Relaxed point defects in InGaAgAuO4 (P2/c)

Each is one defect in a periodic cell, named by the atoms that it adds and removes. Nearby atoms may have rearranged, and its site needn't be the most stable one. Unless it was free, the lattice is the bulk crystal's, which may come from another functional.

One interstitial In atom (Ag8Au8Ga8In9O32, charge +2, atomic moments summing to 0.9 μB), loosely relaxed in r2SCAN:
65
Lattice="4.9312 -6.3057 5.2089 4.9312 6.3057 5.2089 -3.1066 0 10.4167" pbc="T T T"
O 0.047 0.918 3.407
Ag 2.047 0.938 3.97
Au 1.991 -2.652 4.128
O 4.08 0.919 4.416
O 4.02 3.832 4.53
O 4.011 -2.511 4.58
O -0.731 -0.906 6.002
Au 1.361 2.716 6.258
Ag 1.31 -0.986 6.398
In 4.528 -5.481 6.517
Ga 4.524 -2.366 6.527
In 4.516 0.828 6.514
Ga 4.551 3.94 6.516
O 3.291 -0.898 7.017
O 3.254 2.535 7.097
O 3.241 -3.829 7.164
Ag 0.795 1.08 8.142
O 5.029 -2.452 8.469
O 5.018 3.802 8.532
O 4.924 0.919 8.614
O -1.467 0.879 8.676
Au 7.009 -2.376 9.035
Ga 3.747 -3.914 9.108
Au 0.487 -2.399 9.124
In 3.739 -0.802 9.121
Ag 6.969 0.787 9.115
Ga 3.719 2.391 9.123
In 3.744 5.501 9.115
O 9.011 0.917 9.624
O 2.452 -2.457 9.745
O 2.465 0.905 9.665
O 2.456 3.831 9.744
In 0.103 0.103 10.389
O 4.264 -3.759 11.048
O 4.249 2.49 11.104
O -2.252 -0.887 11.187
O 4.192 -0.889 11.221
In 3.005 -5.472 11.723
Ga 2.964 -2.359 11.718
Ag 6.227 -0.745 11.728
Au -0.26 2.476 11.743
Ga 2.963 3.944 11.714
In 3.05 0.84 11.77
Au 6.197 2.394 11.795
O 1.723 -0.868 12.202
O 8.264 -0.893 12.228
O 1.716 -3.832 12.363
O 1.704 2.499 12.367
Ag -0.492 -1.166 12.544
O 3.458 -2.474 13.693
O 3.462 3.842 13.692
O 3.423 0.91 13.856
Ga 2.199 -3.922 14.338
Au 5.425 -2.419 14.317
In 2.189 -0.812 14.339
Ga 2.205 2.387 14.344
In 2.107 5.487 14.287
Ag 5.446 0.881 14.373
O 7.474 0.925 14.846
O 2.709 -3.815 16.315
O 2.712 2.488 16.309
O 2.628 -0.897 16.424
Ag 4.662 -0.827 16.883
Au 4.679 2.392 16.936
O 6.686 -0.875 17.405

O in place of one Ag atom (Ag7Au8Ga8In8O33, charge +1), loosely relaxed in r2SCAN:
64
Lattice="4.9312 -6.3057 5.2089 4.9312 6.3057 5.2089 -3.1066 0 10.4167" pbc="T T T"
O 0.077 0.912 3.404
Au 2.092 -2.433 3.907
Ag 2.1 0.854 3.931
O 4.128 0.901 4.468
O 4.06 -2.452 4.556
O 4.026 3.799 4.56
O -0.676 -0.895 6.001
In 4.556 -5.501 6.519
Ga 4.555 -2.439 6.533
Ag 1.371 -0.842 6.477
In 4.615 0.856 6.54
Ga 4.543 3.944 6.513
Au 1.287 2.476 6.569
O 3.443 -0.898 6.976
O 3.261 -3.833 7.159
O 3.263 2.483 7.16
O 5.055 -2.495 8.501
O 5.055 3.831 8.484
O -1.514 0.925 8.622
O 5.004 0.922 8.626
Ga 3.773 -3.937 9.136
Au 0.531 -2.467 9.116
Au 7.006 -2.485 9.144
In 3.784 -0.812 9.112
Ag 0.516 0.878 9.122
Ga 3.76 2.398 9.128
In 3.782 5.499 9.135
Ag 7.005 0.893 9.18
O 2.558 0.907 9.613
O 9.02 0.949 9.647
O 2.502 -2.476 9.735
O 2.469 3.834 9.747
O 4.267 -3.832 11.118
O 4.26 2.511 11.095
O -2.294 -0.901 11.171
O 4.212 -0.904 11.21
Ag -0.251 -0.794 11.622
In 2.936 -5.519 11.73
Ga 2.991 -2.378 11.708
In 2.995 0.834 11.714
Au 6.22 2.455 11.745
Ga 2.975 3.97 11.743
Ag 6.227 -0.849 11.755
Au -0.247 2.493 11.766
O 1.764 -0.895 12.193
O 8.255 -0.902 12.248
O 1.714 -3.789 12.362
O 1.708 2.481 12.376
O 3.49 -2.457 13.692
O 3.502 3.818 13.72
O 3.424 0.901 13.813
Ga 2.225 -3.918 14.33
Au 5.429 -2.432 14.349
In 2.186 -0.8 14.273
Ga 2.235 2.388 14.333
In 2.14 5.497 14.281
Ag 5.448 0.814 14.36
O 7.487 0.915 14.834
O 2.727 -3.82 16.319
O 2.733 2.507 16.31
O 4.229 -1.127 16.36
O 2.77 -0.955 16.39
Au 4.691 2.504 16.944
O 6.714 -0.922 17.434

O in place of one Ag atom (Ag7Au8Ga8In8O33, charge -1), loosely relaxed in r2SCAN:
64
Lattice="4.9312 -6.3057 5.2089 4.9312 6.3057 5.2089 -3.1066 0 10.4167" pbc="T T T"
O 0.059 0.902 3.386
Au 2.088 -2.428 3.902
Ag 2.102 0.859 3.898
O 4.138 0.882 4.444
O 4.027 3.795 4.541
O 4.056 -2.458 4.552
O -0.705 -0.904 5.986
In 4.55 -5.503 6.5
Ga 4.533 -2.419 6.53
Ag 1.321 -0.839 6.488
In 4.576 0.834 6.533
Au 1.289 2.408 6.511
Ga 4.536 3.928 6.494
O 3.361 -0.905 6.998
O 3.257 -3.841 7.146
O 3.269 2.475 7.142
O 5.019 -2.493 8.493
O 5.051 3.82 8.47
O -1.529 0.907 8.607
O 4.964 0.904 8.622
Ga 3.767 -3.941 9.128
Au 0.515 -2.448 9.117
Au 6.995 -2.444 9.106
In 3.753 -0.821 9.11
Ag 6.997 0.845 9.116
Ag 0.498 0.879 9.125
Ga 3.752 2.385 9.117
In 3.78 5.486 9.116
O 2.541 0.9 9.621
O 9.017 0.929 9.629
O 2.486 -2.485 9.743
O 2.5 3.824 9.732
O 4.241 -3.857 11.097
O 4.249 2.484 11.09
O -2.305 -0.912 11.158
O 4.192 -0.916 11.204
In 2.913 -5.531 11.717
Ga 2.986 -2.394 11.723
Ag 6.226 -0.881 11.718
Ag -0.261 -0.796 11.682
In 2.975 0.816 11.718
Au 6.218 2.423 11.719
Au -0.255 2.486 11.728
Ga 2.96 3.949 11.726
O 1.778 -0.91 12.234
O 8.26 -0.911 12.232
O 1.707 -3.812 12.357
O 1.712 2.466 12.363
O 3.492 -2.484 13.695
O 3.486 3.811 13.707
O 3.436 0.899 13.811
Ga 2.217 -3.928 14.328
Au 5.46 -2.423 14.332
In 2.254 -0.82 14.321
Ag 5.457 0.811 14.333
Ga 2.223 2.375 14.322
In 2.129 5.484 14.264
O 7.487 0.899 14.817
O 2.699 -3.821 16.302
O 2.714 2.487 16.299
O 2.669 -0.928 16.449
O 4.136 -1.013 16.807
Au 4.678 2.473 16.932
O 6.706 -0.936 17.419

O in place of one Ga atom (Ag8Au8Ga7In8O33, charge -1), loosely relaxed in r2SCAN:
64
Lattice="4.9312 -6.3057 5.2089 4.9312 6.3057 5.2089 -3.1066 0 10.4167" pbc="T T T"
O 0.031 0.944 3.369
Au 2.071 -2.471 3.783
Ag 2.081 0.866 3.872
O 4.024 -2.562 4.253
O 4.085 0.906 4.425
O 4.08 3.816 4.544
O -0.772 -0.924 5.949
O 3.621 -2.452 6.406
In 4.667 -5.429 6.494
In 4.576 0.786 6.524
Ga 4.559 3.931 6.502
Ag 1.195 -0.728 6.562
Au 1.313 2.396 6.569
O 3.153 -3.61 7.084
O 3.284 2.473 7.142
O 3.156 -0.81 7.153
O -1.497 0.839 8.549
O 5.009 3.831 8.477
O 4.982 0.914 8.629
O 5.061 -2.51 8.791
Au 0.547 -2.437 9.138
Ag 0.522 0.806 9.126
Ag 7.017 0.832 9.123
Ga 3.736 2.361 9.105
In 3.745 5.503 9.07
Au 7.026 -2.458 9.217
In 3.857 -0.847 9.162
Ga 3.886 -3.89 9.279
O 2.557 0.876 9.641
O 9.035 0.871 9.634
O 2.481 3.824 9.723
O 2.509 -2.489 9.793
O 4.209 2.463 11.072
O 4.268 -3.881 11.2
O -2.252 -0.927 11.213
O 4.206 -0.911 11.279
In 2.928 -5.531 11.702
Ag -0.23 -0.877 11.72
Ag 6.245 -0.841 11.742
In 2.951 0.781 11.744
Au -0.199 2.366 11.67
Au 6.131 2.467 11.707
Ga 2.968 3.904 11.715
Ga 2.98 -2.388 11.765
O 8.294 -0.839 12.192
O 1.724 -3.869 12.309
O 1.775 -0.924 12.274
O 1.732 2.481 12.375
O 3.497 -2.507 13.686
O 3.515 3.816 13.686
O 3.427 0.892 13.814
Ga 2.246 -3.962 14.326
Au 5.45 -2.447 14.309
Ag 5.458 0.866 14.316
Ga 2.23 2.349 14.342
In 2.23 5.47 14.329
In 2.206 -0.871 14.414
O 7.509 0.951 14.794
O 2.871 -4.025 16.144
O 2.718 2.493 16.298
O 2.756 -0.696 16.384
Ag 4.682 -0.872 16.947
Au 4.69 2.408 16.897
O 6.692 -0.953 17.441

O in place of one Ga atom (Ag8Au8Ga7In8O33, charge -3), loosely relaxed in r2SCAN:
64
Lattice="4.9312 -6.3057 5.2089 4.9312 6.3057 5.2089 -3.1066 0 10.4167" pbc="T T T"
O 0.041 0.934 3.399
Au 2.096 -2.433 3.822
Ag 2.076 0.879 3.899
O 4.095 0.952 4.397
O 4.069 3.846 4.538
O -0.737 -0.948 5.959
In 4.657 -5.331 6.47
O 3.659 -3.49 6.524
Ag 1.251 -0.819 6.507
In 4.554 0.81 6.516
Au 1.321 2.452 6.537
Ga 4.56 3.977 6.508
O 3.137 -0.556 7.112
O 3.293 2.553 7.138
O 2.795 -4.151 7.558
O -1.466 0.85 8.541
O 5.029 3.864 8.487
O 5.011 0.959 8.639
O 5.039 -2.51 8.767
In 3.801 -0.841 9.033
Ag 0.559 0.818 9.063
Ag 7.031 0.888 9.13
Ga 3.754 2.388 9.086
In 3.752 5.526 9.066
Ga 3.811 -3.897 9.228
Au 0.528 -2.395 9.166
Au 7.003 -2.444 9.192
O 2.564 0.926 9.637
O 2.477 3.861 9.705
O 2.482 -2.448 9.814
O 4.165 2.516 11.039
O 4.271 -3.852 11.17
O -2.253 -0.881 11.221
O 4.215 -0.882 11.197
Au -0.128 2.371 11.612
In 3 -5.526 11.732
Ga 2.996 -2.351 11.734
Ag -0.224 -0.832 11.728
Ag 6.257 -0.806 11.689
In 2.985 0.798 11.719
Ga 2.963 3.932 11.7
Au 5.959 2.315 11.9
O 1.795 -0.88 12.246
O 8.311 -0.811 12.177
O 1.75 -3.856 12.289
O 1.762 2.503 12.376
O 3.522 -2.457 13.644
O 3.505 3.838 13.701
O 3.423 0.911 13.806
Ga 2.223 -3.907 14.299
Au 5.46 -2.399 14.276
Ga 2.23 2.381 14.336
In 2.24 5.494 14.339
In 2.197 -0.845 14.413
Ag 5.429 0.813 14.438
O 0.957 -2.494 14.598
O 7.48 0.869 14.92
O 2.993 -4.048 16.05
O 2.718 2.526 16.298
O 2.783 -0.661 16.378
Ag 4.702 -0.824 16.939
Au 4.699 2.436 16.911
O 6.707 -0.941 17.451
O 5.956 0.875 19.967

O in place of one Ga atom (Ag8Au8Ga7In8O33, charge -5), loosely relaxed in r2SCAN:
64
Lattice="4.9312 -6.3057 5.2089 4.9312 6.3057 5.2089 -3.1066 0 10.4167" pbc="T T T"
O 0.058 0.943 3.361
Ag 2.084 0.905 3.847
Au 2.121 -2.455 3.874
O 4.112 0.991 4.368
O 4.242 3.841 4.502
O -0.756 -0.887 5.877
Ag 1.248 -0.885 6.413
In 4.261 -4.963 6.531
In 4.583 0.828 6.493
Au 1.36 2.401 6.526
Ga 4.758 3.941 6.524
O 3.491 5.181 6.916
O 3.102 -0.461 7.068
O 3.339 2.487 7.126
O 3.428 -3.254 7.454
O 5.087 3.83 8.521
O -1.428 0.922 8.561
O 5.015 0.933 8.618
O 5.25 -2.391 8.941
In 3.798 -0.895 8.948
In 3.685 5.597 8.937
Ga 3.764 2.407 9.047
Ga 3.851 -3.813 9.147
Au 0.556 -2.393 9.107
Ag 7.036 0.833 9.092
Ag 0.595 0.86 9.069
Au 7.194 -2.377 9.229
O 2.589 0.939 9.623
O 9.062 0.942 9.6
O 2.587 -5.321 9.733
O 2.433 3.944 9.658
O 2.459 -2.394 9.856
O 4.101 2.68 10.956
O 4.304 -3.795 11.16
O -2.148 -0.856 11.227
O 4.185 -0.882 11.17
Ag 6.292 -1.07 11.571
Au -0.19 2.394 11.646
In 3.069 -5.47 11.727
Ga 3.005 -2.308 11.723
Ag -0.181 -0.77 11.734
In 3.073 0.841 11.684
Au 5.875 2.065 11.709
Ga 2.94 4.017 11.664
O 1.783 -3.811 12.336
O 1.807 -0.82 12.269
O 7.231 0.839 12.346
O 1.754 2.532 12.323
O 3.546 3.877 13.636
O 3.504 -2.423 13.658
O 3.449 0.943 13.783
Ga 2.252 -3.876 14.334
Au 5.44 -2.346 14.257
Ga 2.279 2.407 14.275
In 2.185 -0.804 14.395
Ag 5.478 0.883 14.402
In 2.31 5.572 14.415
O 0.976 -2.486 14.722
O 2.881 -4.006 16.131
O 2.823 -0.625 16.341
O 2.808 2.495 16.283
Au 4.762 2.442 16.923
Ag 4.736 -0.79 16.956
O 6.734 -0.857 17.505

O in place of one Ga atom (Ag8Au8Ga7In8O33, charge -2, atomic moments summing to 0.9 μB), loosely relaxed in r2SCAN:
64
Lattice="4.9312 -6.3057 5.2089 4.9312 6.3057 5.2089 -3.1066 0 10.4167" pbc="T T T"
O 0.057 0.915 3.402
Au 2.081 -2.447 3.804
Ag 2.094 0.857 3.908
O 4.108 0.933 4.404
O 4.074 3.835 4.54
O -0.762 -0.942 5.961
In 4.687 -5.414 6.505
O 3.545 -2.755 6.543
Ag 1.223 -0.786 6.512
In 4.572 0.806 6.52
Ga 4.557 3.949 6.507
Au 1.32 2.429 6.556
O 3.113 -0.537 7.141
O 3.29 2.533 7.144
O 3.079 -3.943 7.231
O 5.019 3.844 8.486
O -1.496 0.856 8.559
O 5.005 0.942 8.643
O 5.052 -2.517 8.76
Au 0.542 -2.442 9.124
In 3.811 -0.843 9.059
Ag 0.536 0.818 9.09
Ag 7.024 0.86 9.139
Ga 3.745 2.366 9.099
In 3.75 5.497 9.076
Ga 3.863 -3.908 9.249
Au 7.014 -2.458 9.198
O 2.551 0.909 9.648
O 9.044 0.887 9.638
O 2.48 3.837 9.728
O 2.501 -2.494 9.768
O 4.195 2.476 11.071
O 4.27 -3.871 11.186
O -2.244 -0.917 11.215
O 4.201 -0.91 11.209
In 2.967 -5.528 11.714
Ga 2.995 -2.378 11.74
Ag -0.22 -0.867 11.72
Ag 6.245 -0.836 11.701
In 2.963 0.778 11.724
Au -0.193 2.374 11.664
Ga 2.964 3.911 11.715
Au 6.074 2.304 11.773
O 8.301 -0.827 12.192
O 1.739 -3.868 12.296
O 1.79 -0.917 12.257
O 1.735 2.486 12.368
O 3.511 -2.487 13.672
O 3.507 3.826 13.689
O 3.429 0.897 13.8
Ga 2.229 -3.928 14.322
Au 5.454 -2.434 14.304
Ga 2.233 2.366 14.33
In 2.227 5.487 14.338
In 2.202 -0.862 14.419
Ag 5.449 0.831 14.365
O 0.933 -2.524 14.635
O 7.508 0.919 14.828
O 2.879 -4.002 16.147
O 2.723 2.51 16.294
O 2.764 -0.696 16.391
Ag 4.692 -0.833 16.934
Au 4.697 2.416 16.903
O 6.699 -0.939 17.451

O in place of one Ga atom (Ag8Au8Ga7In8O33, charge -4, atomic moments summing to 0.9 μB), loosely relaxed in r2SCAN:
64
Lattice="4.9312 -6.3057 5.2089 4.9312 6.3057 5.2089 -3.1066 0 10.4167" pbc="T T T"
O 0.097 0.905 3.403
Au 2.116 -2.446 3.856
Ag 2.111 0.895 3.884
O 4.122 0.986 4.387
O 4.19 3.856 4.514
O -0.738 -0.895 5.93
In 4.462 -5.226 6.509
Ag 1.267 -0.879 6.465
In 4.574 0.811 6.506
Au 1.347 2.437 6.531
Ga 4.687 3.947 6.521
O 3.453 5.247 6.964
O 3.151 -0.552 7.096
O 3.32 2.496 7.125
O 3.547 -3.44 7.357
O -1.441 0.915 8.548
O 5.071 3.837 8.512
O 5.007 0.962 8.628
O 5.187 -2.387 8.905
In 3.805 -0.829 9.025
Ga 3.74 2.418 9.049
In 3.735 5.564 9.017
Ga 3.89 -3.843 9.148
Au 0.568 -2.397 9.1
Ag 0.573 0.864 9.066
Ag 7.042 0.864 9.069
Au 7.139 -2.369 9.221
O 2.566 0.948 9.628
O 2.607 -5.336 9.705
O 2.429 3.943 9.669
O 2.494 -2.422 9.805
O 4.076 2.659 10.961
O 4.303 -3.794 11.154
O 4.191 -0.859 11.205
O -2.214 -0.819 11.228
Ag 6.292 -0.964 11.642
Au 5.868 2.085 11.634
Au -0.183 2.404 11.639
In 3.051 -5.465 11.719
Ga 2.999 -2.315 11.712
Ag -0.218 -0.771 11.733
In 3.011 0.846 11.703
Ga 2.934 4.009 11.679
O 1.785 -0.837 12.249
O 1.771 -3.808 12.308
O 7.344 1.058 12.302
O 1.741 2.544 12.352
O 3.5 -2.428 13.647
O 3.542 3.871 13.659
O 3.448 0.953 13.782
Ga 2.237 -3.875 14.327
Au 5.434 -2.337 14.258
Ga 2.268 2.409 14.305
In 2.194 -0.808 14.388
Ag 5.486 0.893 14.384
In 2.3 5.554 14.375
O 0.97 -2.48 14.699
O 2.9 -4.019 16.114
O 2.829 -0.614 16.333
O 2.777 2.523 16.294
Ag 4.737 -0.78 16.936
Au 4.743 2.463 16.908
O 6.728 -0.864 17.481
O 5.959 0.923 19.989

O in place of one Au atom (Ag8Au7Ga8In8O33, charge -1), loosely relaxed in r2SCAN:
64
Lattice="4.9312 -6.3057 5.2089 4.9312 6.3057 5.2089 -3.1066 0 10.4167" pbc="T T T"
O 0.06 0.928 3.394
Au 2.047 -2.38 3.868
Ag 2.103 0.897 3.872
O 4.124 0.931 4.427
O 3.991 -2.411 4.482
O 4.027 3.822 4.544
O -0.727 -0.87 5.976
In 4.599 -5.436 6.488
Ga 4.529 -2.376 6.476
Ag 1.299 -0.799 6.496
In 4.583 0.811 6.518
Au 1.288 2.412 6.51
Ga 4.531 3.956 6.498
O 3.324 -0.892 7.016
O 3.267 2.48 7.128
O 3.236 -3.81 7.164
O 5.02 -2.467 8.504
O 5.016 3.844 8.463
O -1.532 0.913 8.6
O 4.96 0.925 8.619
Ga 3.765 -3.911 9.116
Au 0.512 -2.405 9.123
In 3.743 -0.806 9.104
Ag 0.492 0.89 9.147
Ga 3.742 2.397 9.102
In 3.769 5.522 9.092
Au 6.971 -2.442 9.175
Ag 6.973 0.887 9.156
O 2.539 0.923 9.633
O 8.996 0.907 9.597
O 2.493 3.845 9.716
O 2.477 -2.464 9.758
O 4.243 -3.835 11.094
O 4.254 2.51 11.081
O -2.284 -0.895 11.171
O 4.208 -0.909 11.196
In 2.918 -5.493 11.721
Ga 2.983 -2.374 11.727
Ag -0.247 -0.809 11.689
Ag 6.241 -0.85 11.71
In 3.02 0.807 11.718
Au 6.219 2.464 11.725
Ga 3.007 3.978 11.702
O 0.393 2.287 11.915
O 1.788 -0.883 12.232
O 8.275 -0.859 12.209
O 1.703 -3.8 12.362
O 1.802 2.475 12.387
O 3.495 -2.463 13.673
O 3.483 3.836 13.693
O 3.447 0.92 13.822
Au 5.467 -2.422 14.267
In 2.229 -0.798 14.333
Ag 5.469 0.874 14.299
In 2.149 5.501 14.283
Ga 2.202 -3.907 14.36
Ga 2.235 2.388 14.368
O 7.481 0.923 14.823
O 2.61 -3.768 16.254
O 2.716 2.508 16.31
O 2.654 -0.895 16.417
Ag 4.563 -1.922 16.886
Au 4.68 2.48 16.937
O 6.68 -0.935 17.406

O in place of one In atom (Ag8Au8Ga8In7O33, charge -1, atomic moments summing to 1.8 μB), loosely relaxed in r2SCAN:
64
Lattice="4.9312 -6.3057 5.2089 4.9312 6.3057 5.2089 -3.1066 0 10.4167" pbc="T T T"
O 0.073 0.94 3.527
Au 2.082 -2.462 3.882
Ag 2.075 0.886 3.851
O 4.091 0.905 4.372
O 4.048 -2.498 4.509
O 4.06 3.807 4.501
O 4.217 -5.504 5.967
O -0.747 -0.888 5.977
Ga 4.553 -2.454 6.511
Ag 1.29 -0.813 6.468
In 4.526 0.794 6.49
Au 1.285 2.402 6.519
Ga 4.546 3.917 6.493
O 3.318 -0.894 6.99
O 3.259 2.429 7.125
O 3.194 -3.673 7.197
O 5.058 -2.449 8.484
O 5.048 3.801 8.473
O 4.957 0.9 8.6
O -1.564 0.915 8.652
Ga 3.792 -3.967 9.037
In 3.824 5.572 8.989
Au 0.541 -2.456 9.123
Au 7.024 -2.418 9.092
In 3.732 -0.823 9.079
Ag 0.495 0.887 9.131
Ga 3.758 2.399 9.095
Ag 6.937 0.847 9.247
O 2.533 0.92 9.607
O 2.513 3.863 9.73
O 2.49 -2.478 9.771
O 8.979 0.895 9.82
O 4.244 -3.818 11.123
O 4.266 2.483 11.065
O -2.208 -1.078 11.194
O 4.199 -0.884 11.178
In 2.972 -5.491 11.704
Ga 2.998 -2.373 11.699
Ag -0.252 -0.904 11.731
Ag 6.212 -0.923 11.699
In 2.991 0.824 11.694
Au -0.232 2.481 11.674
Au 6.225 2.502 11.736
Ga 2.998 3.948 11.684
O 8.174 -1.094 12.208
O 1.775 -0.902 12.217
O 1.731 2.49 12.33
O 1.707 -3.839 12.42
O 3.529 -2.423 13.649
O 3.524 3.781 13.66
O 3.429 0.894 13.786
Au 5.494 -2.378 14.297
In 2.201 -0.805 14.32
Ag 5.452 0.839 14.299
Ga 2.214 2.363 14.3
Ga 2.345 -3.83 14.377
In 2.336 5.433 14.395
O 7.454 0.914 14.829
O 2.8 -3.663 16.214
O 2.721 2.412 16.276
O 2.646 -0.888 16.403
Ag 4.675 -0.835 16.96
Au 4.676 2.379 16.958
O 6.712 -0.89 17.521

O in place of one In atom (Ag8Au8Ga8In7O33, charge -3), loosely relaxed in r2SCAN:
64
Lattice="4.9312 -6.3057 5.2089 4.9312 6.3057 5.2089 -3.1066 0 10.4167" pbc="T T T"
O 0.632 0.923 2.515
Ag 2.417 0.786 3.432
O -0.031 0.954 3.844
Au 2.043 -2.417 3.888
O 4.176 0.887 4.424
O 3.999 -2.441 4.506
O 4.005 3.761 4.496
O -0.771 -0.911 5.934
Ga 4.531 -2.535 6.493
Ag 1.259 -0.869 6.477
In 4.505 0.783 6.511
Au 1.263 2.42 6.494
Ga 4.533 3.946 6.488
O 3.295 -0.926 7.003
O 3.237 2.423 7.133
O 3.195 -3.768 7.193
O 5.008 -2.489 8.481
O 5.01 3.807 8.483
O -1.507 0.902 8.579
O 4.954 0.902 8.617
In 3.695 5.525 8.974
Ga 3.647 -3.902 9.054
Au 6.974 -2.509 9.089
Au 0.478 -2.403 9.094
In 3.751 -0.824 9.082
Ag 0.502 0.857 9.098
Ag 6.977 0.884 9.129
Ga 3.749 2.393 9.101
O 2.529 0.906 9.605
O 2.47 3.829 9.731
O 2.441 -2.442 9.753
O 4.21 -3.796 11.105
O 4.245 2.479 11.07
O 4.193 -0.882 11.172
Ag -0.234 -0.958 11.634
Ag 6.241 -0.855 11.639
Au -0.246 2.531 11.592
In 2.971 -5.498 11.719
Ga 2.978 -2.367 11.717
In 2.967 0.825 11.697
Au 6.222 2.437 11.723
Ga 2.967 3.95 11.711
O 8.198 -1.043 12.195
O 1.781 -0.889 12.232
O 1.706 -3.803 12.329
O 1.718 2.488 12.318
O 3.494 -2.452 13.635
O 3.457 3.841 13.665
O 3.422 0.91 13.777
Au 5.449 -2.408 14.275
In 2.251 -0.846 14.349
Ag 5.413 0.859 14.313
Ga 2.226 2.399 14.323
Ga 2.155 -3.966 14.356
In 2.108 5.568 14.425
O 7.393 0.914 14.854
O 2.787 -3.634 16.121
O 2.699 2.388 16.294
O 2.747 5.128 16.31
O 2.623 -0.903 16.448
Au 4.667 2.39 16.92
Ag 4.652 -0.81 16.966
O 6.689 -0.902 17.462
O 5.865 0.946 19.877

O in place of one In atom (Ag8Au8Ga8In7O33, charge -2, atomic moments summing to 0.9 μB), loosely relaxed in r2SCAN:
64
Lattice="4.9312 -6.3057 5.2089 4.9312 6.3057 5.2089 -3.1066 0 10.4167" pbc="T T T"
O 0.569 0.86 2.463
Ag 2.389 0.831 3.3
O 0.019 0.949 3.802
Au 2.048 -2.416 3.893
O 4.122 0.893 4.384
O 4.002 -2.441 4.511
O 4.009 3.776 4.511
O -0.77 -0.91 5.933
Ga 4.522 -2.514 6.495
Ag 1.258 -0.882 6.492
In 4.481 0.789 6.497
Au 1.265 2.423 6.498
Ga 4.532 3.955 6.499
O 3.294 -0.923 7.008
O 3.234 2.436 7.137
O 3.203 -3.763 7.201
O 5.022 -2.491 8.487
O 5.015 3.81 8.49
O -1.498 0.904 8.585
O 4.958 0.904 8.608
In 3.677 5.495 9
Ga 3.647 -3.881 9.059
Au 6.982 -2.495 9.108
Au 0.478 -2.406 9.092
In 3.763 -0.819 9.09
Ag 0.512 0.839 9.086
Ag 6.982 0.888 9.127
Ga 3.752 2.382 9.106
O 2.53 0.9 9.614
O 2.457 3.81 9.741
O 2.441 -2.432 9.758
O 4.219 -3.806 11.089
O 4.247 2.479 11.079
O 4.198 -0.889 11.188
Ag -0.221 -1.032 11.639
Au -0.237 2.572 11.581
In 2.969 -5.497 11.723
Ga 2.978 -2.373 11.715
Ag 6.241 -0.859 11.68
In 2.971 0.823 11.703
Au 6.227 2.436 11.73
Ga 2.968 3.949 11.718
O 8.211 -1.011 12.21
O 1.77 -0.892 12.235
O 1.703 -3.809 12.322
O 1.704 2.49 12.32
O 3.486 -2.463 13.64
O 3.453 3.842 13.67
O 3.419 0.91 13.786
Au 5.439 -2.434 14.279
Ag 5.432 0.873 14.292
Ga 2.222 2.399 14.327
Ga 2.159 -3.967 14.362
In 2.249 -0.839 14.35
In 2.12 5.573 14.429
O 7.431 0.917 14.834
O 2.791 -3.636 16.144
O 2.693 2.381 16.289
O 2.761 5.143 16.331
O 2.62 -0.89 16.445
Au 4.664 2.369 16.911
Ag 4.645 -0.784 16.975
O 6.684 -0.901 17.46
O 5.87 0.946 19.885

Ag in place of one O atom (Ag9Au8Ga8In8O31, charge +1), loosely relaxed in r2SCAN:
64
Lattice="4.9312 -6.3057 5.2089 4.9312 6.3057 5.2089 -3.1066 0 10.4167" pbc="T T T"
Ag 2.606 0.279 2.899
Au 2.082 -2.457 3.89
Ag 0.789 1.172 4.339
O 4.08 0.908 4.415
O 4.033 -2.463 4.544
O 3.995 3.808 4.533
O -0.762 -0.897 6.021
Ga 4.509 -2.369 6.506
Ag 1.268 -0.877 6.511
In 4.47 0.822 6.501
Ga 4.531 3.916 6.5
In 4.73 -5.51 6.644
Au 1.246 2.546 6.635
O 3.284 -0.914 7.036
O 3.276 -3.869 7.142
O 3.232 2.509 7.169
O 4.981 -2.486 8.497
O 5.046 3.806 8.475
O -1.537 0.903 8.615
O 4.982 0.919 8.595
Au 0.481 -2.497 8.956
Ga 3.539 -3.774 9.087
Au 6.96 -2.466 9.13
In 3.767 -0.766 9.125
Ag 0.499 0.89 9.106
Ga 3.767 2.384 9.126
In 3.783 5.458 9.114
Ag 7.01 0.87 9.181
O 2.528 0.929 9.626
O 2.398 -2.405 9.739
O 9.036 0.919 9.742
O 2.479 3.851 9.748
O 4.203 -3.775 11.129
O 4.258 2.487 11.082
Ag -0.13 -1.171 11.196
O -2.261 -0.978 11.165
O 4.195 -0.901 11.214
In 2.954 -5.479 11.733
Ag 6.249 -0.795 11.714
In 2.98 0.825 11.722
Au 6.234 2.394 11.69
Au -0.245 2.539 11.67
Ga 2.948 3.932 11.713
Ga 2.958 -2.345 11.769
O 1.747 -0.891 12.244
O 8.289 -0.869 12.241
O 1.693 2.488 12.33
O 1.678 -3.828 12.367
O 3.474 -2.476 13.719
O 3.431 3.819 13.655
O 3.429 0.915 13.808
Au 5.441 -2.392 14.345
Ag 5.47 0.815 14.308
Ga 2.18 2.369 14.326
In 2.128 5.5 14.319
Ga 2.177 -3.936 14.352
In 2.251 -0.802 14.364
O 7.538 0.924 14.793
O 2.715 -3.775 16.308
O 2.682 2.449 16.292
O 2.62 -0.892 16.462
Au 4.644 2.361 16.935
Ag 4.635 -0.797 16.959
O 6.66 -0.883 17.426
